Relaxed surfaces of YCo3 (R-3m)

Miller indices refer to the conventional cell with roughly a = 5.0 Å, c = 24.4 Å. A slab's termination, or an adsorbate's site, needn't be the most stable one. Unless it was free, the lattice is the bulk crystal's, which may come from another functional.

A (10-11) slab (54 Co and 18 Y atoms, net moment 79.5 μB), relaxed in r2SCAN:
72
Lattice="8.534 0 0 2.9723 9.6244 0 0 0 28.1754" pbc="T T F"
Y 5.063 1.044 8.022
Y 3.185 9.554 8.002
Y 6.657 5.867 8.069
Co 7.483 2.861 8.24
Co 8.997 7.851 8.275
Co 1.085 2.376 9.259
Co 2.537 7.044 9.252
Co 3.395 2.951 9.412
Co 4.117 5.266 9.393
Co 2.61 0.495 9.487
Co 4.857 7.751 9.489
Co 5.752 3.483 9.635
Co 7.205 8.318 9.662
Co 8.159 4.121 10.093
Co 8.875 6.416 10.094
Co 7.454 1.598 10.152
Co 9.716 8.914 10.152
Co 1.948 4.661 10.327
Co 3.489 9.46 10.779
Y 4.71 1.201 11.262
Y 6.138 5.97 11.265
Co 4.016 4.015 11.586
Co 5.576 8.819 11.648
Y 2.944 6.918 11.944
Y 1.534 2.229 11.98
Co 8.937 5.137 12.296
Co 7.399 0.349 12.381
Y 6.841 3.187 12.545
Y 8.285 7.943 12.52
Co 3.997 9.331 13.335
Co 2.605 4.453 13.405
Co 3.328 0.273 13.721
Co 4.093 2.68 13.757
Co 4.83 5.168 13.784
Co 5.541 7.468 13.755
Co 5.753 0.859 14.088
Co 7.239 5.671 14.088
Co 8.938 3.874 14.42
Co 9.648 6.174 14.392
Co 10.386 8.662 14.419
Co 8.179 1.445 14.455
Co 1.947 2.011 14.84
Co 3.339 6.889 14.77
Y 7.638 8.155 15.63
Y 6.194 3.4 15.655
Co 4.107 1.369 15.795
Co 5.542 6.205 15.879
Y 3.001 4.424 16.232
Y 4.411 9.113 16.195
Co 8.902 2.524 16.528
Co 10.463 7.327 16.59
Y 6.796 0.517 16.913
Y 8.341 5.372 16.911
Co 2.456 1.882 17.397
Co 3.997 6.681 17.849
Co 4.052 0.12 18.023
Co 4.763 2.428 18.024
Co 5.604 4.926 18.082
Co 6.32 7.221 18.083
Co 7.274 3.024 18.514
Co 8.727 7.859 18.54
Co 8.896 1.223 18.688
Co 9.621 3.591 18.687
Co 10.361 6.076 18.782
Co 11.084 8.391 18.763
Co 3.408 4.298 18.923
Co 4.86 8.966 18.916
Co 5.481 3.491 19.9
Co 6.996 8.481 19.935
Y 7.821 5.475 20.107
Y 6.444 0.674 20.153
Y 2.76 1.788 20.173

A (0001) slab (36 Co and 12 Y atoms, net moment 52.2 μB), relaxed in r2SCAN:
48
Lattice="5.0365 0 0 0 8.7234 0 0 0 31.3466" pbc="T T F"
Co 0 0.133 8.009
Y 2.518 1.754 8.129
Y 0 5.879 8.25
Co 0 1.698 9.675
Co 1.304 3.796 9.748
Co 3.733 3.796 9.748
Co 1.304 8.097 9.687
Co 3.732 8.097 9.687
Co 2.518 5.853 9.825
Y 2.518 1.487 11.561
Y 0 5.809 11.64
Co 2.518 7.308 11.645
Co 0 2.89 11.678
Co 0 8.616 11.685
Co 2.518 4.344 11.859
Co 0 1.437 13.622
Co 2.518 5.87 13.645
Co 1.263 7.994 13.624
Co 3.774 7.994 13.624
Co 1.223 3.606 13.652
Co 3.814 3.606 13.652
Y 2.518 1.442 15.037
Y 0 5.814 15.064
Co 0 2.889 15.693
Co 2.518 7.289 15.653
Y 0 0.012 16.309
Y 2.518 4.363 16.283
Co 2.518 0.017 17.725
Co 1.255 2.184 17.723
Co 3.781 2.184 17.723
Co 0 4.307 17.702
Co 1.295 6.571 17.695
Co 3.741 6.571 17.695
Co 0 5.833 19.488
Co 2.518 1.562 19.662
Co 0 2.87 19.701
Y 2.518 4.368 19.706
Co 2.518 7.287 19.668
Y 0 8.69 19.785
Co 0 4.324 21.521
Co 1.215 6.381 21.599
Co 3.822 6.381 21.599
Co 1.214 2.08 21.659
Co 3.822 2.08 21.659
Co 2.518 8.48 21.671
Y 2.518 4.298 23.097
Y 0 8.424 23.218
Co 2.518 1.321 23.337

A (11-26) slab (45 Co and 15 Y atoms, net moment 65.7 μB), relaxed in r2SCAN:
60
Lattice="8.7234 0 0 2.9078 9.4731 0 0 0 26.0449" pbc="T T F"
Co 8.956 2.997 7.921
Y 4.19 4.235 8.098
Y 7.419 5.497 8.68
Y 2.923 9.419 8.724
Co 6.654 2.38 8.76
Co 1.534 4.727 8.844
Co 2.216 2.266 8.94
Co 5.039 7.156 8.904
Co 9.658 7.129 9.002
Co 8.587 9.226 8.981
Co 5.982 9.322 9.082
Co 4.465 1.701 9.727
Co 2.978 6.466 9.794
Y 8.667 2.945 10.557
Co 5.823 3.466 10.746
Co 6.539 0.97 10.784
Co 5.223 5.787 10.759
Co 2.166 0.952 10.916
Co 4.369 8.142 10.939
Co 9.425 5.814 10.985
Co 10.207 8.167 10.995
Y 2.99 3.946 11.142
Y 7.345 8.018 11.087
Co 8.668 0.349 11.946
Co 7.284 5.16 11.884
Y 4.388 1.521 12.666
Co 5.559 6.843 12.909
Co 1.454 2.059 13.022
Co 9.485 4.418 13.035
Co 5.134 4.486 12.956
Y 2.908 6.795 13.022
Co 5.054 9.172 13.01
Co 8.98 6.748 13.136
Co 9.405 9.105 13.089
Y 7.243 2.596 13.379
Co 2.964 3.769 14.099
Co 7.255 8.431 14.161
Y 8.641 0.172 14.903
Co 4.332 5.424 15.05
Y 7.194 5.573 14.958
Co 9.466 3.166 15.129
Co 10.17 5.449 15.106
Co 5.114 7.777 15.059
Co 5.808 0.652 15.299
Co 5.092 3.148 15.261
Co 9.316 7.804 15.286
Y 2.964 1.172 15.488
Co 7.167 2.417 16.318
Co 2.838 7.125 16.251
Co 8.557 4.269 16.963
Co 4.881 6.462 17.043
Co 0.692 1.852 17.105
Co 5.952 4.365 17.063
Co 9.499 6.434 17.141
Co 4.282 8.864 17.201
Co 4.977 1.738 17.285
Y 2.892 4.171 17.321
Y 7.12 8.094 17.365
Y 10.349 9.356 17.947
Co 2.675 1.121 18.124

A (01-12) slab (27 Co and 9 Y atoms, net moment 39.3 μB), relaxed in r2SCAN:
36
Lattice="5.0365 0 0 0 8.534 0 0 0 26.3282" pbc="T T F"
Y 0 5.231 7.533
Co 1.307 2.454 7.812
Co 3.729 2.454 7.812
Co 2.518 0.243 8.008
Co 2.518 6.515 8.549
Co 2.518 4.258 8.867
Y 0 8.429 9.064
Co 2.518 1.731 9.777
Y 0 3.206 10.121
Co 1.199 5.933 10.369
Co 3.838 5.933 10.369
Co 2.518 7.991 10.574
Co 1.238 1.072 11.804
Co 3.798 1.072 11.804
Co 0 7.453 11.823
Y 2.518 3.863 11.955
Co 0 5.161 12.525
Co 0 2.781 13.164
Y 2.518 7.048 13.164
Co 0 0.401 13.803
Y 2.518 1.698 14.373
Co 1.238 4.489 14.524
Co 3.798 4.489 14.524
Co 0 6.643 14.505
Co 2.518 6.104 15.754
Co 1.199 8.163 15.959
Co 3.838 8.163 15.959
Y 0 2.356 16.207
Co 2.518 3.83 16.551
Y 0 5.666 17.264
Co 2.518 1.304 17.461
Co 2.518 7.581 17.779
Co 2.518 5.318 18.32
Co 1.307 3.107 18.516
Co 3.729 3.107 18.516
Y 0 0.33 18.795

A (0001) slab (18 Co and 6 Y atoms, net moment 25.9 μB), relaxed in r2SCAN with the first 9 atoms held:
24
Lattice="5.0365 0 0 -2.5182 4.3617 0 0 0 30.7531" pbc="T T F"
Co 0 1.515 13.592
Co -1.206 3.604 13.592
Co 1.206 3.604 13.592
Y 2.518 1.454 15.08
Co 0 2.908 15.673
Y 0 0 16.267
Co -1.206 2.211 17.755
Co 1.206 2.211 17.755
Co 0 4.301 17.755
Co 0 0 7.989
Y 2.518 1.454 8.067
Co 0 1.484 9.678
Co -1.233 3.62 9.678
Co 1.233 3.62 9.678
Y 2.518 1.454 11.57
Co 0 2.908 11.58
Co 0 0 11.78
Co 2.518 1.454 19.515
Y 0 0 19.703
Co 0 2.908 19.857
Co 2.518 0.082 21.597
Co 1.33 2.14 21.597
Co 3.706 2.14 21.597
Y 0 0 23.087

A (10-14) slab (27 Co and 9 Y atoms, net moment 38.3 μB), relaxed in r2SCAN:
36
Lattice="5.0365 0 0 0 9.9093 0 0 0 25.4142" pbc="T T F"
Y 0 6.834 7.511
Co 0 3.855 8.219
Co 0 1.355 8.374
Co 1.258 9.235 8.642
Co 3.778 9.235 8.642
Co 2.518 7.207 9.042
Y 2.518 2.347 9.066
Co 1.327 5.163 9.678
Co 3.71 5.163 9.678
Co 0 3.224 10.434
Co 0 0.756 10.503
Y 0 7.523 10.619
Y 2.518 9.412 11.162
Co 2.518 3.866 11.36
Co 2.518 6.357 11.596
Co 1.267 1.984 12.128
Co 3.769 1.984 12.128
Y 0 4.79 12.707
Co 0 9.744 12.707
Co 1.267 7.595 13.286
Co 3.769 7.595 13.286
Co 2.518 3.223 13.819
Co 2.518 5.713 14.054
Y 2.518 0.167 14.252
Y 0 2.056 14.795
Co 0 8.824 14.911
Co 0 6.356 14.98
Co 1.327 4.416 15.736
Co 3.71 4.416 15.736
Y 2.518 7.233 16.348
Co 2.518 2.372 16.372
Co 1.258 0.344 16.772
Co 3.778 0.344 16.772
Co 0 8.225 17.04
Co 0 5.724 17.195
Y 0 2.745 17.903

A (01-15) slab (36 Co and 12 Y atoms, net moment 51.2 μB), relaxed in r2SCAN with the first 18 atoms held:
48
Lattice="5.0365 0 0 2.5182 10.8268 0 0 0 27.9314" pbc="T T F"
Y 2.518 2.437 11.82
Co 2.518 7.023 12.051
Co 2.518 9.369 12.133
Co 5.036 1.02 12.498
Co 5.036 3.498 12.864
Co 5.036 5.845 12.945
Y 5.036 10.431 13.177
Co 3.83 7.844 13.817
Co 6.243 7.844 13.817
Y 2.518 4.97 14.115
Co 1.206 2.096 14.412
Co 3.83 2.096 14.412
Y 2.518 10.335 15.052
Co 5.036 4.095 15.284
Co 5.036 6.441 15.365
Co 5.036 8.919 15.731
Co 2.518 0.57 16.096
Co 2.518 2.916 16.178
Y 2.518 10.78 7.848
Co 3.794 8.07 8.103
Co 6.279 8.07 8.103
Y 5.036 5.466 8.227
Co 5.036 9.884 8.915
Co 2.518 1.485 8.994
Co 2.518 3.935 9.225
Co 2.518 6.33 9.468
Y 5.036 2.649 9.926
Co 2.518 8.752 9.858
Co 1.214 0.012 10.602
Co 3.823 0.012 10.602
Y 5.036 7.809 10.842
Co 1.293 5.042 11.115
Co 3.744 5.042 11.115
Y 2.518 7.379 16.433
Co 1.235 4.842 17.148
Co 3.801 4.842 17.148
Y 5.036 2.021 17.444
Co 3.79 9.793 17.579
Co 6.283 9.793 17.579
Co 2.518 0.757 18.483
Y 5.036 7.437 18.593
Co 2.518 3.365 18.773
Co 2.518 5.752 18.904
Co 2.518 8.17 19.043
Co 2.518 10.725 19.295
Y 5.036 4.409 19.979
Co 1.208 1.818 20.066
Co 3.828 1.818 20.066

A (10-11) slab (27 Co and 9 Y atoms, net moment 39.6 μB), relaxed in r2SCAN with the first 14 atoms held:
36
Lattice="5.0365 0 0 -2.5182 8.154 0 0 0 27.7714" pbc="T T F"
Co 0 2.666 11.538
Y 2.518 0.778 11.942
Co 2.518 7.044 12.346
Y 0 5.568 12.551
Co 0 1.171 13.348
Co 1.312 3.071 13.774
Co 3.725 3.071 13.774
Co 2.518 5.244 14.088
Co -1.312 7.416 14.402
Co 1.312 7.416 14.402
Co 2.518 1.162 14.827
Y 0 4.919 15.624
Co 2.518 3.444 15.83
Y 0 1.555 16.234
Y 0 0.201 7.892
Y 2.518 4.574 8.01
Co 0 6.371 8.217
Co 2.518 0.37 9.239
Co 1.221 2.387 9.4
Co 3.815 2.387 9.4
Co 0 4.496 9.616
Co -1.312 6.628 10.115
Co 1.312 6.628 10.115
Co 0 0.514 10.607
Y 2.518 4.128 11.248
Co 0 7.84 16.581
Y 2.518 6.378 16.867
Co 2.518 1.878 17.811
Co 1.301 3.906 18.058
Co 3.736 3.906 18.058
Co 0 6.109 18.481
Co 1.299 0.019 18.747
Co 3.737 0.019 18.747
Co 0 2.031 18.927
Co 0 4.304 19.899
Y 2.518 5.921 20.086

A (11-26) slab (45 Co and 15 Y atoms, net moment 65 μB), relaxed in r2SCAN with the first 23 atoms held:
60
Lattice="8.7234 0 0 2.9078 9.4731 0 0 0 25.2537" pbc="T T F"
Co 7.33 8.43 11.124
Co 2.847 3.822 11.205
Y 8.723 0.217 11.916
Co 9.42 7.789 12.146
Co 5.816 0.72 12.231
Co 9.481 3.181 12.227
Co 4.362 5.341 12.159
Y 7.269 5.457 12.231
Co 5.058 7.733 12.236
Co 5.119 3.125 12.316
Co 10.177 5.572 12.304
Y 2.908 1.223 12.547
Co 7.209 2.483 13.338
Co 2.969 7.091 13.257
Y 7.269 8.352 14.049
Co 8.723 4.002 14.292
Co 5.058 6.45 14.279
Co 0.757 1.786 14.449
Co 5.119 1.842 14.36
Y 2.908 4.118 14.364
Co 5.816 4.233 14.437
Co 9.42 6.394 14.368
Co 4.362 8.854 14.364
Y 8.527 2.902 7.356
Y 3.007 4.035 7.943
Y 7.209 8.029 7.949
Co 1.916 0.908 8.126
Co 5.869 3.326 8.146
Co 9.411 5.741 8.088
Co 4.21 7.894 8.096
Co 6.455 1.005 8.16
Co 5.257 5.775 8.192
Co 10.263 7.957 8.212
Co 8.659 0.288 8.973
Co 7.325 5.129 8.993
Y 4.258 1.565 9.754
Co 1.433 2.131 9.99
Co 9.525 4.412 10.004
Co 5.084 9.02 10.028
Co 5.056 4.445 10.127
Co 8.771 6.756 10.072
Co 9.404 9.089 10.072
Y 2.943 6.708 10.193
Co 5.9 6.811 10.182
Y 7.284 2.585 10.388
Y 10.22 9.374 14.661
Co 2.829 0.973 15.489
Co 7.233 5.792 15.494
Co 9.508 5.047 16.328
Co 8.723 7.48 16.338
Co 5.102 0.423 16.404
Co 4.203 2.653 16.374
Co 1.585 2.813 16.417
Co 5.002 5.024 16.418
Y 2.9 6.972 16.356
Co 0.666 0.426 16.484
Y 7.243 2.908 16.537
Y 6.026 7.923 17.107
Co 10.049 9.296 17.305
Co 3.059 4.293 17.486

A (01-18) slab (45 Co and 15 Y atoms, net moment 63.7 μB), relaxed in r2SCAN with the first 21 atoms held:
60
Lattice="5.0365 0 0 0 14.13 0 0 0 27.6679" pbc="T T F"
Co 0 2.213 11.972
Co 2.518 5.83 11.987
Co 0 4.478 12.588
Co 2.518 8.095 12.603
Co 1.206 0.493 13.158
Co 3.83 0.493 13.158
Y 0 11.958 13.189
Y 2.518 3.359 13.526
Co 2.518 10.424 13.526
Co 1.206 6.225 13.893
Co 3.83 6.225 13.893
Y 0 8.89 13.863
Co 2.518 12.753 14.448
Co 0 2.24 14.464
Co 2.518 0.888 15.065
Co 0 4.505 15.08
Co 1.312 11.033 15.635
Co 3.725 11.033 15.635
Y 2.518 8.368 15.666
Co 0 6.834 16.003
Y 0 13.899 16.003
Y 0 5.261 7.9
Co 2.518 1.016 8.127
Co 1.238 7.82 8.347
Co 3.798 7.82 8.347
Co 2.518 3.571 8.601
Y 2.518 10.668 8.577
Y 0 1.997 8.691
Co 1.249 13.43 9.123
Co 3.788 13.43 9.123
Co 2.518 5.837 9.313
Co 0 9.382 9.559
Co 0 11.635 10.044
Co 2.518 8.113 10.209
Co 1.261 4.153 10.594
Co 3.776 4.153 10.594
Y 2.518 1.54 10.741
Y 0 6.899 10.972
Co 0 14.102 11.089
Co 1.308 9.847 11.44
Co 3.728 9.847 11.44
Y 2.518 12.513 11.401
Y 2.518 5.194 16.32
Co 1.256 2.568 16.443
Co 3.78 2.568 16.443
Co 2.518 12.756 16.851
Co 0 9.243 16.972
Co 0 11.464 17.583
Co 2.518 0.874 17.707
Co 1.248 7.306 18.005
Co 3.788 7.306 18.005
Co 2.518 3.12 18.421
Y 0 4.748 18.413
Y 2.518 10.252 18.557
Co 1.24 13.071 18.712
Co 3.796 13.071 18.712
Y 0 1.477 19.114
Co 2.518 5.388 19.05
Co 0 8.686 19.343
Co 2.518 7.712 19.854

A (01-18) slab (45 Co and 15 Y atoms, net moment 65 μB), relaxed in r2SCAN:
60
Lattice="5.0365 0 0 0 14.13 0 0 0 27.0825" pbc="T T F"
Y 0 5.225 7.842
Co 2.518 0.885 8.063
Co 0 11.847 8.07
Co 1.181 7.824 8.335
Co 3.855 7.824 8.335
Y 0 1.923 8.645
Y 2.518 10.682 8.614
Co 2.518 3.627 8.664
Co 1.25 13.462 9.143
Co 3.786 13.462 9.143
Co 2.518 5.867 9.244
Co 0 9.623 9.366
Co 2.518 8.162 10.156
Co 0 11.736 10.349
Co 1.202 4.125 10.547
Co 3.835 4.125 10.547
Y 2.518 1.542 10.719
Y 0 6.964 10.855
Co 0 0.019 11.231
Co 1.289 9.903 11.419
Co 3.747 9.903 11.419
Y 2.518 12.569 11.548
Co 2.518 5.752 11.812
Co 0 2.29 11.913
Co 2.518 8.103 12.519
Co 0 4.544 12.594
Co 1.246 0.516 13.281
Co 3.79 0.516 13.281
Y 0 11.995 13.344
Y 2.518 3.359 13.541
Co 2.518 10.424 13.541
Y 0 8.853 13.739
Co 1.246 6.202 13.802
Co 3.79 6.202 13.802
Co 0 2.174 14.489
Co 2.518 12.745 14.564
Co 0 4.428 15.169
Co 2.518 0.966 15.271
Y 2.518 8.279 15.534
Co 1.289 10.945 15.664
Co 3.747 10.945 15.664
Co 0 6.699 15.852
Y 0 13.884 16.228
Y 2.518 5.176 16.364
Co 1.202 2.593 16.536
Co 3.835 2.593 16.536
Co 0 9.112 16.734
Co 2.518 12.686 16.927
Co 0 11.226 17.716
Co 2.518 0.851 17.838
Co 1.25 7.386 17.939
Co 3.786 7.386 17.939
Co 2.518 3.091 18.418
Y 0 4.795 18.437
Y 2.518 10.166 18.468
Co 1.181 13.024 18.747
Co 3.855 13.024 18.747
Co 2.518 5.833 19.019
Co 0 9.001 19.012
Y 0 1.494 19.241

A (11-29) slab (54 Co and 18 Y atoms, net moment 77.9 μB), relaxed in r2SCAN with the first 29 atoms held:
72
Lattice="8.7234 0 0 -1.4539 11.0203 0 0 0 25.894" pbc="T T F"
Co 5.058 2.895 10.845
Co 0.697 2.967 10.768
Y 2.908 4.877 10.91
Co 5.755 8.551 10.91
Co 0 5.309 11.317
Co 2.969 2.068 11.723
Y 5.816 5.742 11.724
Co 3.665 7.724 11.789
Co -0.697 7.652 11.866
Co 7.269 9.857 12.14
Y 1.454 9.956 12.233
Co 4.362 10.056 12.327
Co 5.058 1.241 12.601
Co 0.697 1.168 12.678
Y 7.269 3.151 12.743
Co 1.393 6.825 12.744
Co 4.362 3.583 13.15
Co 7.33 0.341 13.557
Y 1.454 4.015 13.557
Co -0.697 5.998 13.622
Co 3.665 5.926 13.699
Co 2.908 8.131 13.973
Y 5.816 8.23 14.067
Co 0 8.33 14.16
Co -0.757 10.535 14.435
Co 3.604 10.462 14.512
Y 2.908 1.425 14.577
Co 5.755 5.099 14.577
Co 0 1.857 14.984
Co -0.299 9.032 7.772
Y 5.429 9.265 7.908
Co 4.975 0.268 8.331
Co 3.144 5.459 8.311
Co 0.662 0.157 8.41
Y 2.86 2.364 8.491
Co -0.177 2.28 8.675
Co 6.011 2.365 8.712
Y 7.172 6.406 8.763
Co 1.392 10.418 8.979
Co 0.906 4.648 9.096
Co 5.092 4.538 9.151
Co 4.386 7.077 9.505
Y 1.506 7.602 9.606
Co -0.899 9.302 9.907
Co 3.62 9.405 9.944
Co 7.34 3.858 9.956
Y 7.223 0.607 10.441
Co 4.257 0.56 10.464
Co 1.454 0.702 10.511
Y 5.835 2.209 15.365
Co 3.611 4.291 15.504
Co 7.964 4.258 15.465
Co 1.509 9.713 15.481
Co 7.292 6.512 15.833
Co 4.461 6.647 15.795
Y 1.498 6.616 15.886
Co 1.298 3.299 16.339
Co 3.66 8.816 16.297
Co -0.514 8.897 16.44
Y 5.782 10.534 16.718
Co 4.378 0.137 16.848
Co 7.837 2.515 17.18
Co 3.639 2.641 17.176
Co 5.851 7.718 17.239
Y 1.582 0.733 17.464
Co 0.074 4.975 17.539
Co 2.595 4.735 17.639
Y 5.775 4.769 17.718
Co 3.669 6.783 17.902
Co -0.621 7.187 17.925
Co 5.62 1.716 17.994
Y 2.051 8.98 18.395
